ScNbB2 (Amm2)

This crystal was built from ScMoB2 (Amm2; itself a constructed crystal) by replacing Mo by Nb.

How was it computed?
We optimised the atoms and lattice with plane-wave r2SCAN in our DFT code, keeping the symmetry. For comparison we relaxed it with PBEsol (our DFT code).

Computing times, on virtual CPUs of a shared Intel Xeon server
Method | k-points | One run
r2SCAN (our DFT code) | 11×11×11 | 80 s on 1 CPU
PBEsol (our DFT code) | 11×11×11 | 68 s on 1 CPU
r2SCAN+D3(BJ) (our DFT code) | 11×11×11 | 60 s on 1 CPU
HSE06 (our DFT code) | 9×9×9 | 2.1 min on 2 CPUs
RPA@r2SCAN (VASP) | n/a | not given
PBEsol+DMFT (w2dynamics) | 14×14×14 | not given
One run is the wall time to compute the 4-atom cell from scratch, at fixed geometry with those k-points, plus any analysis of its bands, orbitals and charges, which differs between methods. The RPA's time for a cell covers about twenty starts of its program, on the primitive cell and several k-meshes, which count as one run. DMFT's k-points and times are for primitive cells, which can have fewer atoms, and one run covers its bands and all the iterations of its loop.

The plasma energy is the unscreened one, from the bands' slopes on the Fermi surface, which was sampled on a fine grid of its own, and not on the k-mesh. It is not the plasmon's energy, which is shifted by transitions between bands. Among metals that have been measured, Drude fits to optical data mostly come within 10% of such values for simple and noble metals. They are up to about 40% lower for transition metals and their compounds, and lower still for strongly correlated ones. The mean over directions is a root mean square. The resistivity is only the part that phonons cause in a perfect, ordered crystal, by the Boltzmann equation with harmonic phonons and no thermal expansion. In tests, half of 74 compounds measured 1.1 to 2 times r2SCAN's value, or 1.2 to 2.1 times PBEsol's, in part from their defects. A quarter measured more, carbides often several times as much, and a few about a third less than was computed. The mean over directions is the inverse of the mean conductivity, and is near a polycrystal's value.

Where are the atoms?
The crystal is orthorhombic (Amm2). Its primitive cell in fractional coordinates:
a, b, c = 3.15, 4.869, 4.869 Å; α, β, γ = 41.01°, 90°, 90°
B 0 0.2888 0.2888
B 0.5 0.3942 0.3942
Sc 0 0.9979 0.9979
Nb 0.5 0.7124 0.7124

What does the calculation predict?
Property | r2SCAN | PBEsol
Formation energy (eV/atom) | −0.668 | −0.653
Volume per atom (Å³) | 12.25 | 11.95
Resistivity from phonons at 300 K (mean over directions), in μΩ cm | 34.4 | 29.7
Drude plasma energy (mean over directions), in eV | 4.31 | 4.32

It has no band gap in r2SCAN, and the states at the Fermi level are mainly Nb d and Sc d. It has none in HSE06 either. Dynamical mean-field theory (PBEsol+DMFT in w2dynamics; U = 3 eV and J = 0.48 eV on Nb d) describes the paramagnet at 600 K. Such results depend on U and J. The paramagnet is a Fermi liquid. It has a mass enhancement of 1.1 and no large unscreened d moment.

What is known of its stability?
At 0 K, r2SCAN finds no imaginary vibration in a supercell of 256 atoms. The RPA's numerical error is about 5 meV per atom in a crystal with a clear gap and 15 in one without, or at times three times that, so it doesn't resolve smaller differences. In RPA@r2SCAN (VASP), at the r2SCAN geometry, this crystal's formation energy from the elements is −0.646 eV/atom.